Relaxed structures: P63mc GaN(10-10) on Pnnm RuAs2(010)

2 cells of GaN(10-10) on 2 of RuAs2(010), with [1-213] along [001]; the film is strained by +2.0% and −3.5% in the plane and +0.7% along its normal. The learned potential PET-MAD placed the film on the substrate, for up to three pairs of terminations. DFT then relaxed up to 6 Å on each side of the interface, with the rest of the substrate held and the rest of the film rigid, and the same atoms of each slab alone.

The interface (32 As, 28 Ga, 28 N and 16 Ru atoms), relaxed in r2SCAN+rVV10:
104
Lattice="-5.9833 0 0 -2.9917 -5.4274 0 0 0 56" pbc="T T F"
As -5.981 -0.903 6.705
As -2.989 -0.903 6.705
Ru -4.487 -2.639 7.648
Ru -1.495 -2.639 7.648
As -5.976 -4.468 8.361
As -2.985 -4.468 8.361
As -4.481 -1.778 9.83
As -1.49 -1.778 9.83
Ru -8.969 -5.418 10.643
Ru -5.977 -5.418 10.643
As -7.473 -3.654 11.472
As -4.481 -3.654 11.472
As -5.983 -0.925 12.902
As -2.992 -0.925 12.902
Ru -4.487 -2.714 13.729
Ru -1.496 -2.714 13.729
As -5.983 -4.502 14.556
As -2.992 -4.502 14.556
As -4.487 -1.789 15.999
As -1.496 -1.789 15.999
Ru -2.992 0 16.826
Ru 0 0 16.826
As -7.479 -3.639 17.653
As -4.487 -3.639 17.653
As -5.983 -0.925 19.095
As -2.992 -0.925 19.095
Ru -4.487 -2.714 19.922
Ru -1.496 -2.714 19.922
As -5.983 -4.502 20.749
As -2.992 -4.502 20.749
As -4.487 -1.789 22.192
As -1.496 -1.789 22.192
Ru -2.992 0 23.018
Ru 0 0 23.018
As -7.479 -3.639 23.845
As -4.487 -3.639 23.845
As -5.959 -0.928 25.285
As -3.021 -0.914 25.268
Ru -4.48 -2.738 26.145
Ru -1.505 -2.652 26.069
As -6.022 -4.467 26.917
As -2.973 -4.517 26.953
As -1.565 -1.624 28.245
As -4.436 -1.743 28.459
Ru -6.058 -5.27 29.2
Ru -5.959 -0.042 29.217
As -7.592 -3.477 29.782
As -4.436 -3.708 29.957
N -5.997 -0.981 31.666
Ga -6.2 -4.946 31.759
N -4.53 -3.713 31.806
Ga -1.56 -2.114 31.845
Ga -3.149 -4.797 32.693
Ga -4.692 -1.993 32.667
N -7.434 -3.839 32.785
N -2.951 -1.137 32.751
N -3.741 -5.105 34.525
N -5.229 -2.385 34.513
Ga -6.869 -3.453 34.577
Ga -2.391 -0.734 34.571
N -6.712 -5.137 35.508
Ga -3.901 -3.418 35.474
N -2.222 -2.418 35.504
Ga -5.4 -0.709 35.481
Ga -6.137 -4.787 37.318
N -4.471 -3.76 37.307
Ga -1.65 -2.073 37.318
N -5.967 -1.046 37.307
Ga -3.146 -4.788 38.257
N -7.463 -3.76 38.268
Ga -4.641 -2.074 38.257
N -2.976 -1.046 38.268
N -3.723 -5.117 40.082
Ga -6.885 -3.43 40.094
N -5.219 -2.403 40.082
Ga -2.397 -0.717 40.094
N -6.715 -5.117 41.044
Ga -3.893 -3.431 41.033
N -2.228 -2.403 41.044
Ga -5.389 -0.717 41.033
Ga -6.137 -4.787 42.869
N -4.471 -3.76 42.858
Ga -1.65 -2.073 42.869
N -5.967 -1.046 42.858
Ga -3.146 -4.788 43.808
N -7.463 -3.76 43.819
Ga -4.641 -2.074 43.808
N -2.976 -1.046 43.819
N -3.732 -5.117 45.634
N -5.228 -2.403 45.634
Ga -6.895 -3.439 45.655
Ga -2.408 -0.725 45.655
Ga -3.876 -3.419 46.53
Ga -5.372 -0.706 46.53
N -6.71 -5.115 46.594
N -2.223 -2.401 46.594
N -4.496 -3.762 48.42
N -5.992 -1.048 48.42
Ga -6.146 -4.802 48.504
Ga -1.658 -2.088 48.504
Ga -2.993 -4.697 49.063
Ga -4.489 -1.983 49.063
N -7.457 -3.761 49.345
N -2.97 -1.048 49.345

The strained slab of P63mc GaN(10-10) alone (28 Ga and 28 N atoms), relaxed in r2SCAN+rVV10:
56
Lattice="-5.9833 0 0 -2.9917 -5.4274 0 0 0 30.72" pbc="T T F"
N -4.477 -3.69 6.582
N -5.973 -0.976 6.582
Ga -5.998 -4.627 6.853
Ga -1.51 -1.913 6.853
Ga -3.165 -4.73 7.414
Ga -4.661 -2.016 7.414
N -7.497 -3.691 7.506
N -3.009 -0.977 7.506
N -3.726 -5.045 9.334
N -5.222 -2.331 9.334
Ga -6.876 -3.348 9.391
Ga -2.389 -0.634 9.391
N -6.73 -5.046 10.292
Ga -3.911 -3.368 10.267
N -2.243 -2.332 10.292
Ga -5.407 -0.655 10.267
Ga -6.144 -4.715 12.117
N -4.478 -3.688 12.106
Ga -1.656 -2.001 12.117
N -5.974 -0.974 12.106
Ga -3.152 -4.715 13.056
N -7.47 -3.688 13.067
Ga -4.648 -2.002 13.056
N -2.982 -0.974 13.067
N -3.73 -5.045 14.882
Ga -6.892 -3.358 14.893
N -5.226 -2.331 14.882
Ga -2.404 -0.644 14.893
N -6.722 -5.044 15.843
Ga -3.9 -3.358 15.832
N -2.235 -2.331 15.843
Ga -5.396 -0.645 15.832
Ga -6.144 -4.715 17.669
N -4.478 -3.688 17.657
Ga -1.656 -2.001 17.669
N -5.974 -0.974 17.657
Ga -3.152 -4.715 18.607
N -7.47 -3.688 18.618
Ga -4.648 -2.002 18.607
N -2.982 -0.974 18.618
N -3.739 -5.045 20.433
N -5.235 -2.331 20.433
Ga -6.902 -3.366 20.454
Ga -2.414 -0.653 20.454
Ga -3.883 -3.347 21.329
Ga -5.379 -0.633 21.329
N -6.717 -5.043 21.393
N -2.23 -2.329 21.393
N -4.503 -3.69 23.219
N -5.999 -0.976 23.219
Ga -6.152 -4.73 23.304
Ga -1.665 -2.016 23.304
Ga -3 -4.624 23.862
Ga -4.496 -1.911 23.862
N -7.464 -3.689 24.144
N -2.977 -0.975 24.144
